Relaxed structures: P63/mmc Mg(0001) on I41md NbP(101)

19 cells of Mg(0001) on 8 of NbP(101), with [8-1-70] along [010]; the film is strained by +0.1% and −2.6% in the plane and +0.7% along its normal. The learned potential PET-MAD placed the film on the substrate, for up to three pairs of terminations. DFT then relaxed up to 6 Å on each side of the interface, with the rest of the substrate held and the rest of the film rigid, and the same atoms of each slab alone.

The interface (Mg95Nb64P64), relaxed in r2SCAN+rVV10:
223
Lattice="13.3372 0 0 -6.6686 11.8763 0 0 0 38.4" pbc="T T F"
P 1.655 1.768 7.056
P 4.99 1.768 7.056
P 8.324 1.768 7.056
P 11.658 1.768 7.056
P -3.346 7.706 7.056
P -0.012 7.706 7.056
P 3.323 7.706 7.056
P 6.657 7.706 7.056
Nb 0.003 5.631 8.26
Nb 3.337 5.631 8.26
Nb 6.672 5.631 8.26
Nb 10.006 5.631 8.26
Nb -4.998 11.57 8.26
Nb -1.664 11.57 8.26
Nb 1.67 11.57 8.26
Nb 5.005 11.57 8.26
Nb 0 2.3 8.905
Nb 3.334 2.3 8.905
Nb 6.669 2.3 8.905
Nb 10.003 2.3 8.905
Nb -1.667 8.238 8.905
Nb 1.667 8.238 8.905
Nb 5.001 8.238 8.905
Nb 8.336 8.238 8.905
P -1.666 4.17 9.408
P 1.669 4.17 9.408
P 5.003 4.17 9.408
P 8.337 4.17 9.408
P -3.333 10.108 9.408
P 0.002 10.108 9.408
P 3.336 10.108 9.408
P 6.67 10.108 9.408
P 1.666 0.981 10.293
P 5 0.981 10.293
P 8.335 0.981 10.293
P 11.669 0.981 10.293
P -3.336 6.919 10.293
P -0.001 6.919 10.293
P 3.333 6.919 10.293
P 6.667 6.919 10.293
Nb 0.001 4.6 11.322
Nb 3.336 4.6 11.322
Nb 6.67 4.6 11.322
Nb 10.004 4.6 11.322
Nb -5 10.538 11.322
Nb -1.666 10.538 11.322
Nb 1.668 10.538 11.322
Nb 5.003 10.538 11.322
Nb 0.002 1.411 12.134
Nb 3.336 1.411 12.134
Nb 6.67 1.411 12.134
Nb 10.005 1.411 12.134
Nb -1.665 7.349 12.134
Nb 1.669 7.349 12.134
Nb 5.003 7.349 12.134
Nb 8.338 7.349 12.134
P -1.667 3.233 12.659
P 1.667 3.233 12.659
P 5.002 3.233 12.659
P 8.336 3.233 12.659
P -3.334 9.171 12.659
P 0 9.171 12.659
P 3.334 9.171 12.659
P 6.669 9.171 12.659
P 1.667 0.03 13.459
P 5.002 0.03 13.459
P 8.336 0.03 13.459
P 11.67 0.03 13.459
P -3.334 5.968 13.459
P 0 5.968 13.459
P 3.334 5.968 13.459
P 6.669 5.968 13.459
Nb 0.006 3.672 14.528
Nb 3.336 3.674 14.547
Nb 6.663 3.68 14.537
Nb 10.005 3.667 14.511
Nb -5.006 9.616 14.536
Nb -1.668 9.615 14.527
Nb 1.672 9.612 14.53
Nb 5.001 9.602 14.525
Nb 0.005 0.461 15.321
Nb 3.338 0.479 15.327
Nb 6.668 0.47 15.328
Nb 9.999 0.452 15.32
Nb -1.667 6.41 15.31
Nb 1.666 6.387 15.332
Nb 5.004 6.397 15.338
Nb 8.331 6.415 15.317
P 8.32 2.295 15.842
P 11.688 2.288 15.843
P 0.01 8.234 15.834
P 1.661 2.303 15.891
P 5.01 2.315 15.904
P -3.345 8.249 15.867
P 3.336 8.224 15.876
P 6.659 8.244 15.89
P 10.005 5.031 16.617
P 5.006 10.941 16.646
P -0.032 5.014 16.673
P 3.337 5.031 16.708
P 6.697 5.037 16.691
P -4.989 10.985 16.68
P -1.654 10.982 16.665
P 1.646 10.958 16.684
Nb 10.003 2.753 17.615
Nb -1.652 8.696 17.665
Nb 1.662 8.653 17.7
Nb 8.323 8.721 17.738
Nb -0.016 2.737 17.753
Nb 3.316 2.747 17.755
Nb 6.705 2.76 17.754
Nb 4.977 8.671 17.754
Nb -1.745 5.518 18.413
Nb 8.437 5.533 18.409
Nb 3.364 11.351 18.422
Nb -3.29 11.456 18.432
Nb 6.634 11.495 18.393
Nb 1.613 5.411 18.47
Nb 5.041 5.512 18.456
Nb -0.026 11.46 18.465
P -0.022 7.272 18.906
P 8.445 1.352 19.019
P 11.549 1.392 19.034
P 6.689 7.293 19.049
P 1.663 1.319 19.077
P 5.015 1.442 19.06
P 3.282 7.219 19.085
P -3.316 7.438 19.053
Mg 9.995 3.347 20.496
Mg 2.731 9.197 20.626
Mg -2.494 9.435 20.595
Mg 4.751 3.637 20.669
Mg 5.487 10.199 20.749
Mg 1.982 2.986 20.883
Mg -0.392 4.576 20.872
Mg -5.018 11.189 20.914
Mg 7.057 1.839 21.041
Mg 7.303 5.017 20.993
Mg 8.088 8.15 20.977
Mg -0.51 1.385 21.145
Mg 5.113 7.159 21.088
Mg 9.707 0.35 21.172
Mg 2.538 5.83 21.23
Mg -3.029 6.141 21.186
Mg 4.366 0.462 21.251
Mg -0.021 7.598 21.33
Mg 0.282 10.633 21.283
Mg 8.312 3.417 23.462
Mg -4.312 9.682 23.541
Mg 3.728 10.348 23.497
Mg 2.604 0.953 23.591
Mg 10.795 1.608 23.609
Mg 5.456 2.195 23.592
Mg 0.258 2.868 23.597
Mg 3.057 4.037 23.622
Mg -2.203 4.664 23.601
Mg 5.757 5.314 23.569
Mg 8.567 6.51 23.613
Mg -1.934 7.812 23.585
Mg 6.208 8.474 23.557
Mg 6.531 11.539 23.581
Mg 7.929 0.335 23.684
Mg 0.6 5.913 23.683
Mg 3.382 7.265 23.663
Mg 0.974 9.065 23.689
Mg -1.532 10.882 23.706
Mg 9.731 0.092 26.189
Mg 4.466 0.717 26.189
Mg 12.539 1.342 26.189
Mg 7.274 1.967 26.189
Mg 2.01 2.592 26.189
Mg 10.082 3.218 26.189
Mg 4.817 3.842 26.189
Mg -0.447 4.468 26.189
Mg 7.625 5.093 26.189
Mg 2.361 5.718 26.189
Mg -2.904 6.343 26.189
Mg 5.168 6.968 26.189
Mg -0.096 7.593 26.189
Mg 7.976 8.218 26.189
Mg 2.711 8.843 26.189
Mg -2.553 9.468 26.189
Mg 5.519 10.093 26.189
Mg 0.255 10.718 26.189
Mg -5.01 11.343 26.189
Mg 7.939 0.317 28.799
Mg 2.675 0.942 28.799
Mg 10.747 1.567 28.799
Mg 5.483 2.192 28.799
Mg 0.218 2.817 28.799
Mg 8.29 3.443 28.799
Mg 3.026 4.067 28.799
Mg -2.239 4.693 28.799
Mg 5.834 5.318 28.799
Mg 0.569 5.943 28.799
Mg 8.642 6.568 28.799
Mg 3.377 7.193 28.799
Mg -1.888 7.818 28.799
Mg 6.185 8.443 28.799
Mg 0.92 9.068 28.799
Mg -4.345 9.693 28.799
Mg 3.728 10.318 28.799
Mg -1.537 10.943 28.799
Mg 6.536 11.568 28.799
Mg 9.733 0.092 31.43
Mg 4.468 0.717 31.43
Mg 12.54 1.342 31.43
Mg 7.276 1.967 31.43
Mg 2.011 2.592 31.43
Mg 10.084 3.218 31.43
Mg 4.819 3.842 31.43
Mg -0.446 4.468 31.43
Mg 7.627 5.093 31.43
Mg 2.362 5.718 31.43
Mg -2.903 6.343 31.43
Mg 5.17 6.968 31.43
Mg -0.095 7.593 31.43
Mg 7.978 8.218 31.43
Mg 2.713 8.843 31.43
Mg -2.552 9.468 31.43
Mg 5.521 10.093 31.43
Mg 0.256 10.718 31.43
Mg -5.008 11.343 31.43

The strained slab of P63/mmc Mg(0001) alone (Mg95), relaxed in r2SCAN+rVV10:
95
Lattice="13.3372 0 0 -6.6686 11.8763 0 0 0 24" pbc="T T F"
Mg 9.741 0.066 6.764
Mg 4.475 0.693 6.766
Mg 12.548 1.317 6.766
Mg 7.283 1.94 6.77
Mg 2.018 2.568 6.767
Mg 10.091 3.192 6.764
Mg 4.824 3.819 6.763
Mg -0.44 4.443 6.767
Mg 7.632 5.066 6.766
Mg 2.368 5.693 6.766
Mg -2.898 6.317 6.763
Mg 5.177 6.943 6.766
Mg -0.089 7.567 6.759
Mg 7.983 8.194 6.765
Mg 2.719 8.817 6.764
Mg -2.545 9.443 6.764
Mg 5.527 10.068 6.765
Mg 0.263 10.692 6.765
Mg -5.001 11.318 6.768
Mg 7.931 0.284 9.397
Mg 2.665 0.915 9.398
Mg 10.737 1.538 9.396
Mg 5.473 2.164 9.395
Mg 0.209 2.791 9.397
Mg 8.28 3.413 9.397
Mg 3.017 4.04 9.397
Mg -2.249 4.663 9.397
Mg 5.824 5.289 9.397
Mg 0.562 5.916 9.399
Mg 8.632 6.539 9.395
Mg 3.369 7.166 9.396
Mg -1.899 7.788 9.393
Mg 6.176 8.414 9.397
Mg 0.909 9.034 9.395
Mg -4.353 9.663 9.398
Mg 3.716 10.288 9.396
Mg -1.546 10.913 9.396
Mg 6.524 11.537 9.396
Mg 9.737 0.064 12.001
Mg 4.473 0.689 12.001
Mg 12.545 1.314 12.001
Mg 7.28 1.939 12.001
Mg 2.016 2.564 12.001
Mg 10.088 3.19 12.001
Mg 4.824 3.815 12.001
Mg -0.441 4.44 12.001
Mg 7.631 5.065 12.001
Mg 2.367 5.69 12.001
Mg -2.898 6.315 12.001
Mg 5.175 6.94 12.001
Mg -0.09 7.565 12.001
Mg 7.982 8.19 12.001
Mg 2.718 8.815 12.001
Mg -2.547 9.44 12.001
Mg 5.525 10.065 12.001
Mg 0.261 10.69 12.001
Mg -5.004 11.316 12.001
Mg 7.946 0.289 14.61
Mg 2.681 0.914 14.61
Mg 10.754 1.539 14.61
Mg 5.489 2.164 14.61
Mg 0.224 2.79 14.61
Mg 8.297 3.415 14.61
Mg 3.032 4.04 14.61
Mg -2.233 4.665 14.61
Mg 5.84 5.29 14.61
Mg 0.575 5.915 14.61
Mg 8.648 6.54 14.61
Mg 3.383 7.165 14.61
Mg -1.882 7.79 14.61
Mg 6.191 8.415 14.61
Mg 0.926 9.04 14.61
Mg -4.339 9.665 14.61
Mg 3.734 10.29 14.61
Mg -1.531 10.915 14.61
Mg 6.542 11.54 14.61
Mg 9.739 0.064 17.241
Mg 4.474 0.689 17.241
Mg 12.547 1.314 17.241
Mg 7.282 1.939 17.241
Mg 2.017 2.564 17.241
Mg 10.09 3.19 17.241
Mg 4.825 3.815 17.241
Mg -0.44 4.44 17.241
Mg 7.633 5.065 17.241
Mg 2.368 5.69 17.241
Mg -2.897 6.315 17.241
Mg 5.176 6.94 17.241
Mg -0.089 7.565 17.241
Mg 7.984 8.19 17.241
Mg 2.719 8.815 17.241
Mg -2.546 9.44 17.241
Mg 5.527 10.065 17.241
Mg 0.262 10.69 17.241
Mg -5.002 11.315 17.241

The interface (Mg95Nb64P64), relaxed in r2SCAN+rVV10:
223
Lattice="13.3372 0 0 -6.6686 11.8763 0 0 0 38.4" pbc="T T F"
Nb 0 5.784 7.422
Nb 3.334 5.784 7.422
Nb 6.668 5.784 7.422
Nb 10.003 5.784 7.422
Nb -5.002 11.722 7.422
Nb -1.668 11.722 7.422
Nb 1.667 11.722 7.422
Nb 5.001 11.722 7.422
Nb 0.003 2.273 8.112
Nb 3.337 2.273 8.112
Nb 6.671 2.273 8.112
Nb 10.006 2.273 8.112
Nb -1.664 8.211 8.112
Nb 1.67 8.211 8.112
Nb 5.004 8.211 8.112
Nb 8.339 8.211 8.112
P -1.666 4.182 8.378
P 1.668 4.182 8.378
P 5.003 4.182 8.378
P 8.337 4.182 8.378
P -3.333 10.12 8.378
P 0.001 10.12 8.378
P 3.336 10.12 8.378
P 6.67 10.12 8.378
P 1.668 1.038 9.47
P 5.002 1.038 9.47
P 8.337 1.038 9.47
P 11.671 1.038 9.47
P -3.333 6.976 9.47
P 0.001 6.976 9.47
P 3.335 6.976 9.47
P 6.669 6.976 9.47
Nb 0.001 4.625 10.372
Nb 3.336 4.625 10.372
Nb 6.67 4.625 10.372
Nb 10.004 4.625 10.372
Nb -5 10.563 10.372
Nb -1.666 10.563 10.372
Nb 1.668 10.563 10.372
Nb 5.003 10.563 10.372
Nb 0.002 1.448 11.27
Nb 3.336 1.448 11.27
Nb 6.67 1.448 11.27
Nb 10.005 1.448 11.27
Nb -1.665 7.386 11.27
Nb 1.669 7.386 11.27
Nb 5.003 7.386 11.27
Nb 8.338 7.386 11.27
P -1.668 3.295 11.746
P 1.667 3.295 11.746
P 5.001 3.295 11.746
P 8.335 3.295 11.746
P -3.335 9.233 11.746
P 0 9.233 11.746
P 3.334 9.233 11.746
P 6.668 9.233 11.746
P 1.667 0.03 12.557
P 5.002 0.03 12.557
P 8.336 0.03 12.557
P 11.67 0.03 12.557
P -3.334 5.968 12.557
P 0 5.968 12.557
P 3.334 5.968 12.557
P 6.669 5.968 12.557
Nb 0 3.67 13.622
Nb 3.334 3.67 13.622
Nb 6.669 3.67 13.622
Nb 10.003 3.67 13.622
Nb -5.002 9.608 13.622
Nb -1.667 9.608 13.622
Nb 1.667 9.608 13.622
Nb 5.002 9.608 13.622
Nb 0.002 0.465 14.433
Nb 3.328 0.461 14.438
Nb 6.666 0.469 14.431
Nb 10.008 0.473 14.428
Nb -1.669 6.413 14.429
Nb 1.667 6.403 14.421
Nb 5.005 6.402 14.421
Nb 8.338 6.406 14.431
P 1.667 2.29 14.945
P 3.334 8.228 14.943
P 6.666 8.232 14.95
P 4.996 2.293 14.952
P 8.344 2.301 14.967
P 11.67 2.3 14.963
P -3.338 8.238 14.955
P 0.003 8.238 14.95
P -0.018 5.031 15.723
P 3.343 5.017 15.718
P 6.679 5.032 15.746
P 1.664 10.972 15.735
P 5.02 10.972 15.748
P 10.009 5.052 15.768
P -5.009 10.968 15.777
P -1.68 10.978 15.756
Nb 0.021 2.747 16.809
Nb 3.317 2.727 16.814
Nb 6.657 2.748 16.817
Nb 10.018 2.786 16.849
Nb -1.661 8.69 16.808
Nb 1.689 8.696 16.821
Nb 4.979 8.683 16.806
Nb 8.324 8.669 16.82
Nb 1.682 5.528 17.53
Nb -1.63 5.518 17.641
Nb 4.975 5.477 17.585
Nb 8.333 5.505 17.645
Nb -0.003 11.455 17.61
Nb 3.343 11.467 17.571
Nb -3.335 11.395 17.678
Nb 6.648 11.396 17.682
P 8.351 1.391 18.12
P 11.696 1.402 18.148
P 0.029 7.333 18.116
P 6.607 7.283 18.128
P 1.654 1.348 18.225
P 4.979 1.382 18.17
P -3.315 7.344 18.182
P 3.334 7.296 18.235
P 0.115 4.138 18.873
P 3.287 4.13 18.878
P 6.623 4.11 18.915
P -1.581 10.031 18.924
P 4.886 10.018 18.901
P 1.688 10.12 18.889
P 10.043 4.226 19.029
P -5.032 9.905 18.984
Mg 9.826 2.072 20.14
Mg 6.925 1.807 20.199
Mg 7.976 7.66 20.226
Mg 5.081 7.01 20.321
Mg 1.786 2.719 20.479
Mg 2.5 8.42 20.546
Mg 4.409 0.587 20.559
Mg 12.467 1.043 20.564
Mg 1.948 5.583 20.558
Mg -2.948 6.322 20.577
Mg -0.421 7.614 20.585
Mg -4.975 11.779 20.559
Mg 3.263 11.196 20.679
Mg 4.84 3.891 20.788
Mg 8.071 4.654 20.83
Mg -3.04 9.416 20.775
Mg 0.103 10.597 20.791
Mg -1.203 4.073 20.885
Mg 6.218 9.886 20.912
Mg 7.88 0.147 23.15
Mg 10.655 1.417 23.064
Mg 3.273 6.964 23.116
Mg 2.601 0.862 23.185
Mg 5.401 2.042 23.154
Mg 0.103 2.68 23.208
Mg 2.896 3.94 23.232
Mg 5.779 5.172 23.245
Mg 0.361 5.773 23.165
Mg 8.528 6.467 23.159
Mg -2.046 7.724 23.201
Mg 6.066 8.196 23.237
Mg 0.814 8.891 23.218
Mg 8.171 3.172 23.286
Mg -4.579 9.587 23.258
Mg 3.655 10.051 23.305
Mg -1.684 10.806 23.263
Mg 6.417 11.487 23.301
Mg -2.491 4.568 23.367
Mg 4.34 0.563 25.817
Mg 12.412 1.188 25.817
Mg 7.147 1.813 25.817
Mg 1.883 2.438 25.817
Mg 9.955 3.063 25.817
Mg 4.691 3.688 25.817
Mg -0.574 4.313 25.817
Mg 7.498 4.938 25.817
Mg 2.234 5.563 25.817
Mg -3.031 6.188 25.817
Mg 5.042 6.814 25.817
Mg -0.223 7.439 25.817
Mg 7.849 8.064 25.817
Mg 2.585 8.689 25.817
Mg -2.68 9.314 25.817
Mg 5.393 9.939 25.817
Mg 0.128 10.564 25.817
Mg -5.137 11.189 25.817
Mg 2.936 11.814 25.817
Mg 7.813 0.163 28.426
Mg 2.548 0.788 28.426
Mg 10.621 1.413 28.426
Mg 5.356 2.038 28.426
Mg 0.091 2.663 28.426
Mg 8.164 3.288 28.426
Mg 2.899 3.913 28.426
Mg -2.366 4.538 28.426
Mg 5.707 5.163 28.426
Mg 0.442 5.788 28.426
Mg 8.515 6.413 28.426
Mg 3.25 7.038 28.426
Mg -2.015 7.664 28.426
Mg 6.058 8.289 28.426
Mg 0.793 8.914 28.426
Mg -4.472 9.539 28.426
Mg 3.601 10.164 28.426
Mg -1.664 10.789 28.426
Mg 6.409 11.414 28.426
Mg 4.341 0.563 31.057
Mg 12.414 1.188 31.057
Mg 7.149 1.813 31.057
Mg 1.884 2.438 31.057
Mg 9.957 3.063 31.057
Mg 4.692 3.688 31.057
Mg -0.572 4.313 31.057
Mg 7.5 4.938 31.057
Mg 2.235 5.563 31.057
Mg -3.029 6.188 31.057
Mg 5.043 6.814 31.057
Mg -0.222 7.439 31.057
Mg 7.851 8.064 31.057
Mg 2.586 8.689 31.057
Mg -2.678 9.314 31.057
Mg 5.394 9.939 31.057
Mg 0.129 10.564 31.057
Mg -5.135 11.189 31.057
Mg 2.937 11.814 31.057
